Relaxed structures from a DFT study of gaseous GaMe(Me-amd); name: (N,N'-dimethylacetamidinato)(methyl)gallium

They can include metastable forms and fragments. An ion may have rearranged or come apart. Learned potentials proposed many of the starting structures.

The neutral form of GaMe(Me-amd) (5 C, 1 Ga, 12 H and 2 N atoms, doublet), relaxed in ωB97X-D3(BJ):
20
pbc="F F F"
Ga -0.638 -0.582 -1.696
C -2.067 0.695 -2.245
H -1.808 1.192 -3.193
H -2.189 1.461 -1.463
H -3.027 0.174 -2.385
C -1.293 -1.659 1.365
N -0.624 -0.938 0.309
C 0.48 -0.221 0.466
C 1.219 -0.031 1.761
N 0.879 0.313 -0.681
C 2.074 1.111 -0.817
H -0.654 -2.436 1.824
H -2.171 -2.169 0.942
H -1.657 -0.994 2.169
H 1.34 1.042 1.972
H 0.7 -0.503 2.604
H 2.228 -0.465 1.679
H 2.991 0.554 -0.549
H 2.176 1.428 -1.864
H 2.042 2.026 -0.197

The cation of GaMe(Me-amd) (5 C, 1 Ga, 12 H and 2 N atoms, charge +1, singlet), relaxed in ωB97X-D3(BJ):
20
pbc="F F F"
Ga -0.958 0.235 -1.153
C -2.176 0.553 -2.598
H -1.621 0.719 -3.532
H -2.775 1.451 -2.377
H -2.854 -0.304 -2.719
C -1.363 -1.509 1.516
N -0.719 -0.643 0.539
C 0.516 -0.138 0.629
C 1.473 -0.357 1.749
N 0.785 0.607 -0.45
C 2.037 1.31 -0.687
H -0.8 -2.445 1.658
H -2.364 -1.77 1.15
H -1.478 -1.004 2.488
H 1.795 0.615 2.154
H 1.036 -0.959 2.554
H 2.371 -0.864 1.364
H 2.891 0.615 -0.701
H 1.987 1.807 -1.664
H 2.216 2.081 0.079

The anion of GaMe(Me-amd) (5 C, 1 Ga, 12 H and 2 N atoms, charge -1, singlet), relaxed in ωB97X-D3(BJ):
20
pbc="F F F"
Ga -0.576 -0.839 -1.935
C -1.993 0.672 -2.157
H -1.784 1.265 -3.07
H -1.998 1.354 -1.286
H -3.006 0.239 -2.273
C -1.26 -1.657 1.347
N -0.706 -0.878 0.275
C 0.386 -0.146 0.41
C 1.151 -0.001 1.712
N 0.805 0.396 -0.721
C 2.036 1.129 -0.804
H -0.549 -2.388 1.789
H -2.108 -2.243 0.956
H -1.656 -1.041 2.183
H 1.502 1.034 1.847
H 0.541 -0.28 2.582
H 2.044 -0.651 1.695
H 2.926 0.557 -0.46
H 2.222 1.396 -1.858
H 2.024 2.081 -0.23
